Monoclinic Fr2SbAs2 from first principles

Fr2SbAs2 was derived from Fr2Bi3 (Fmmm; itself a constructed crystal) by replacing Bi by Sb, then replacing 66.7% of the Sb by As in an ordered pattern.

VASP relaxed the cell in HSE06, with PBE PAW potentials (As, Sb_GW, Fr_sv), a 450 eV cutoff, Gaussian smearing of 0.02 eV, 25% exact exchange screened at 0.2 1/Å, and energies, forces and stresses corrected to twice the k-points along each axis by r2SCAN's change. A copy was also relaxed with r2SCAN (VASP) and the machine-learned potential PET-MAD-S 1.6.

Computing times, on virtual CPUs of a shared Intel Xeon server
Method | k-points | One run
HSE06 (VASP) | 2×2×2 | 6.1 min on 8 CPUs
r2SCAN (VASP) | 4×4×4 | 4.1 min on 8 CPUs
LAK (VASP) | 4×4×4 | 13 min on 2 CPUs
TASK (VASP) | 4×4×4 | 8.9 min on 2 CPUs
MN12-SX (VASP) | 2×2×2 | 5.2 min on 8 CPUs
PET-MAD-S 1.6 | n/a | under 1 s on 1 CPU
One run is the wall time to compute the 10-atom cell from scratch, at fixed geometry with those k-points, plus any analysis of its bands, orbitals and charges, which differs between methods. Semilocal runs correct the energies, forces and stresses of HSE06 (VASP) for a coarse k-mesh, and a single run's time leaves them out.

Spin-orbit coupling is left out of the properties listed below, though the crystal holds Sb. The HSE06 k-mesh is coarse, which can put its gap about 0.05 eV off.

data_Fr2SbAs2
_symmetry_space_group_name_H-M 'C2/m'
_symmetry_Int_Tables_number 12
_cell_length_a 10.099
_cell_length_b 11.038
_cell_length_c 9.559
_cell_angle_alpha 90
_cell_angle_beta 119.79
_cell_angle_gamma 90
loop_
_atom_site_label
_atom_site_fract_x
_atom_site_fract_y
_atom_site_fract_z
As1 0.6559 0 0.3036
As2 0.785 0 0.1522
Sb1 0.362 0 0.158
Fr1 0 0.2345 0.5
Fr2 0 0.2323 0

Method | Band gap (eV) | Formation energy (eV/atom) | Volume per atom (Å³) | Harmonic-mean hole mass (m_e)
HSE06 | 0.93 | −0.409 | 46.24 | 0.58
r2SCAN | 0.65 | −0.503 | 45.63 | 0.61
PET-MAD-S 1.6 | n/a | −0.458 | 47.21 | n/a

In HSE06 the gap is direct; the valence edge is mainly Sb p and As p. PBEsol in the program VASP disagrees on the band gap, giving 0.32 eV.

At 0 K, PET-MAD-S 1.6 finds a vibration that is very soft or unstable. Its HSE06 energy of mixing from Fr2Sb3 and Fr2As3 in the Fmmm structure is +16 meV/atom.